Relaxed surfaces of MgSnP2 (I-42d)

Miller indices refer to the conventional cell with roughly a = 5.9 Å, c = 11.5 Å. A slab's termination, or an adsorbate's site, needn't be the most stable one. Unless it was free, the lattice is the bulk crystal's, which may come from another functional.

A (110) slab with H2O added as an adsorbate (H2Mg4OP8Sn4), relaxed in r2SCAN+rVV10 with the first 8 atoms held:
19
Lattice="7.0807 0 0 -2.1892 6.7338 0 0 0 20.5899" pbc="T T F"
P -1.067 5.868 5.605
P 3.615 2.585 5.806
Mg 3.342 0.082 6.278
Sn 5.816 3.618 6.387
Mg -2.068 6.607 7.837
P 0.162 2.419 8.04
Sn 2.53 3.302 7.951
P 2.604 5.82 8.054
P 3.688 2.477 10.031
P -0.935 5.808 10.074
Sn 1.443 6.687 10.129
Mg -0.955 3.253 10.234
Sn 6.914 0.285 11.719
Mg 2.496 3.331 12.117
P 2.529 5.964 12.288
P 0.075 2.541 12.48
H 3.873 1.448 13.31
H 4.798 2.659 13.267
O 3.848 2.426 13.376
